Relaxed point defects in CuScO3 (Pnma)

Each is one defect in a periodic cell, named by the atoms that it adds and removes. Nearby atoms may have rearranged, and its site needn't be the most stable one. Unless it was free, the lattice is the bulk crystal's, which may come from another functional.

One O vacancy (Cu16O47Sc16), relaxed in r2SCAN:
79
Lattice="0 0 -9.9726 5.3424 -7.3347 4.9863 -5.3424 -7.3347 -4.9863" pbc="T T T"
O -3.001 -5.426 -11.783
O -4.319 -7.795 -11.548
O -1.66 -10.517 -10.875
O -1.651 -7.825 -10.911
O -1.701 -3.13 -10.927
Sc -3.104 -9.168 -10.158
Cu 0.008 -10.995 -9.942
Sc -2.273 -5.463 -9.86
O 0.298 -9.157 -9.326
O 0.269 -1.826 -9.278
O -3.724 -6.753 -9.029
O -0.997 -6.902 -8.369
O -1.053 -4.179 -8.441
O -0.888 -11.35 -8.267
O -2.471 -9.139 -8.189
Sc 0.424 -12.902 -7.652
Sc 0.405 -5.468 -7.677
Cu -2.649 -11.005 -7.464
Cu 2.659 -10.984 -7.476
Cu 2.635 -7.403 -7.478
Cu -2.718 -7.293 -7.478
Cu -2.676 -3.677 -7.478
Cu 2.661 -3.689 -7.463
Sc -0.577 -9.094 -7.446
Sc -0.397 -1.836 -7.296
O 2.326 -5.56 -6.804
O -2.986 -5.482 -6.798
O 1.028 -3.163 -6.558
O 1.07 -8.153 -6.514
O -4.339 -7.829 -6.549
O -1.58 -10.412 -5.946
O -1.677 -7.818 -5.933
O 3.703 -7.824 -5.919
O -1.643 -3.217 -5.891
O -0.28 -12.765 -5.691
O -0.263 -5.557 -5.716
Sc -3.105 -9.16 -5.119
Cu 0.011 -14.636 -4.982
Cu 0.011 -10.961 -5.022
Sc 2.337 -9.123 -4.967
Cu 0.008 -7.405 -5.021
Cu 0.047 -3.71 -4.997
Sc 3.063 -5.539 -4.904
Sc -2.199 -5.482 -4.835
O 0.313 -9.209 -4.305
O 0.291 -1.839 -4.339
O 1.67 -11.407 -4.148
O 1.667 -6.903 -4.08
O -3.677 -6.837 -4.069
O 1.699 -4.213 -4.052
O -1.016 -6.862 -3.451
O -0.917 -4.23 -3.465
O -1.084 -11.549 -3.357
O 4.284 -6.797 -3.449
O -2.381 -9.182 -3.158
O 2.983 -9.153 -3.056
Sc 0.373 -12.803 -2.614
Sc 0.438 -5.534 -2.65
Cu -2.659 -7.322 -2.505
Cu 2.685 -7.304 -2.459
Sc -0.422 -1.848 -2.385
Sc -0.431 -9.191 -2.35
O 2.394 -5.485 -1.786
O 1.016 -10.522 -1.562
O 1.026 -7.83 -1.568
O 1.039 -3.14 -1.548
O 3.714 -7.823 -0.91
O -0.308 -5.49 -0.686
O -0.3 -12.826 -0.64
Sc 2.262 -9.182 -0.167
Cu -0.002 -14.665 -0.003
Cu 0.001 -7.324 -0.012
Cu -0.013 -3.658 -0.019
Sc 3.122 -5.499 0.193
O 1.623 -6.827 0.95
O 1.651 -4.151 0.919
O 1.638 -11.502 0.996
O 4.304 -6.85 1.564
O 2.957 -9.213 1.791
